Relaxed structures: Fm-3m Pt(100) on P213 FeSi(100)

5 cells of Pt(100) on 2 of FeSi(100), with [031] along [011]; the film is strained by +0.0% and +0.0% in the plane and +0.1% along its normal. The learned potential PET-MAD placed the film on the substrate, for up to three pairs of terminations. DFT then relaxed up to 6 Å on each side of the interface, with the rest of the substrate held and the rest of the film rigid, and the same atoms of each slab alone.

The interface (Fe44Pt30Si44), relaxed in r2SCAN+rVV10:
118
Lattice="4.3987 4.3987 0 -4.3987 4.3987 0 0 0 48" pbc="T T F"
Si -0.514 1.784 6.793
Fe 1.69 2.608 6.827
Si -0.514 6.183 6.793
Fe 1.69 7.007 6.827
Si -2.601 4.802 7.459
Si 1.798 4.802 7.459
Fe -0.46 3.939 7.67
Fe 3.939 3.939 7.67
Fe 0.48 1.694 8.901
Si -1.795 2.604 8.938
Si 2.604 2.604 8.938
Fe 0.48 6.093 8.901
Si 0.401 3.992 9.764
Si 0.401 8.391 9.764
Fe -1.707 4.891 9.856
Fe 2.691 4.891 9.856
Fe 1.706 2.692 11.054
Fe 1.706 7.09 11.054
Si -0.408 1.797 11.151
Si -0.408 6.195 11.151
Si -2.601 4.8 11.947
Si 1.798 4.8 11.947
Fe -0.497 3.902 12.042
Fe 3.902 3.902 12.042
Fe 0.497 1.703 13.248
Fe 0.497 6.101 13.248
Si -1.798 2.601 13.344
Si 2.601 2.601 13.344
Si -3.997 3.997 14.146
Si 0.401 3.997 14.146
Fe -1.703 4.895 14.241
Fe 2.696 4.895 14.241
Fe -2.696 2.696 15.448
Fe 1.703 2.696 15.448
Si -0.401 1.798 15.543
Si -0.401 6.197 15.543
Si -2.601 4.8 16.346
Si 1.798 4.8 16.346
Fe -0.497 3.902 16.441
Fe 3.902 3.902 16.441
Fe 0.497 1.703 17.647
Fe 0.497 6.101 17.647
Si -1.798 2.601 17.742
Si 2.601 2.601 17.742
Si -3.997 3.997 18.545
Si 0.401 3.997 18.545
Fe -1.703 4.895 18.64
Fe 2.696 4.895 18.64
Fe -2.696 2.696 19.846
Fe 1.703 2.696 19.846
Si -0.401 1.798 19.942
Si -0.401 6.197 19.942
Si -2.601 4.8 20.744
Si 1.798 4.8 20.744
Fe -0.497 3.902 20.839
Fe 3.902 3.902 20.839
Fe 0.497 1.703 22.046
Fe 0.497 6.101 22.046
Si -1.798 2.601 22.141
Si 2.601 2.601 22.141
Si -3.997 3.997 22.944
Si 0.401 3.997 22.944
Fe -1.703 4.895 23.039
Fe 2.696 4.895 23.039
Fe -2.696 2.696 24.245
Fe 1.703 2.696 24.245
Si -0.401 1.798 24.34
Si -0.401 6.197 24.34
Si -2.609 4.802 25.134
Si 1.795 4.801 25.147
Fe -0.5 3.901 25.231
Fe 3.899 3.903 25.235
Fe 0.489 1.709 26.431
Fe 0.509 6.101 26.449
Si 2.595 2.613 26.519
Si -1.784 2.599 26.564
Si -3.978 3.99 27.317
Si 0.384 4.005 27.345
Fe -1.724 4.906 27.378
Fe 2.7 4.899 27.458
Fe 1.677 2.685 28.592
Fe 1.698 7.09 28.681
Si -0.419 6.111 28.784
Si -0.436 1.753 28.89
Si -2.726 4.985 29.4
Fe -0.604 3.919 29.54
Fe -0.369 8.222 29.531
Si 1.85 4.662 29.586
Pt 0.555 5.843 31.071
Pt -1.997 6.728 31.146
Pt -2.746 3.931 31.385
Pt 3.235 4.999 31.521
Pt -0.111 3.036 31.621
Pt -0.138 7.476 33.339
Pt 0.795 1.279 33.431
Pt 1.629 3.976 33.444
Pt -0.991 4.925 33.368
Pt -1.925 2.249 33.486
Pt -0.109 3.098 35.381
Pt -2.761 3.984 35.399
Pt 3.398 4.845 35.38
Pt 0.753 5.748 35.38
Pt -1.862 6.607 35.377
Pt 0.763 1.338 37.333
Pt -1.876 2.218 37.333
Pt 1.643 3.978 37.333
Pt -0.997 4.857 37.333
Pt -0.117 7.497 37.333
Pt -0.116 3.098 39.294
Pt -2.755 3.978 39.294
Pt 3.403 4.858 39.294
Pt 0.764 5.737 39.294
Pt -1.876 6.617 39.294
Pt 0.764 1.34 41.208
Pt -1.875 2.22 41.208
Pt 1.644 3.98 41.208
Pt -0.995 4.859 41.208
Pt -0.115 7.498 41.208

The strained slab of Fm-3m Pt(100) alone (Pt30), relaxed in r2SCAN+rVV10:
30
Lattice="4.3987 4.3987 0 -4.3987 4.3987 0 0 0 23.04" pbc="T T F"
Pt -0.121 3.097 6.668
Pt -2.76 3.977 6.667
Pt 3.398 4.856 6.668
Pt 0.758 5.735 6.668
Pt -1.88 6.615 6.668
Pt 0.756 1.334 8.578
Pt -1.884 2.213 8.578
Pt 1.636 3.972 8.578
Pt -1.004 4.852 8.579
Pt -0.124 7.491 8.578
Pt -0.126 3.089 10.539
Pt -2.766 3.969 10.539
Pt 3.392 4.849 10.539
Pt 0.753 5.728 10.539
Pt -1.886 6.609 10.539
Pt 0.754 1.329 12.498
Pt -1.885 2.209 12.498
Pt 1.634 3.968 12.498
Pt -1.005 4.848 12.498
Pt -0.125 7.487 12.498
Pt -0.124 3.089 14.459
Pt -2.764 3.969 14.459
Pt 3.395 4.848 14.459
Pt 0.755 5.728 14.459
Pt -1.884 6.608 14.459
Pt 0.756 1.331 16.373
Pt -1.883 2.211 16.373
Pt 1.636 3.97 16.373
Pt -1.003 4.85 16.373
Pt -0.123 7.489 16.373
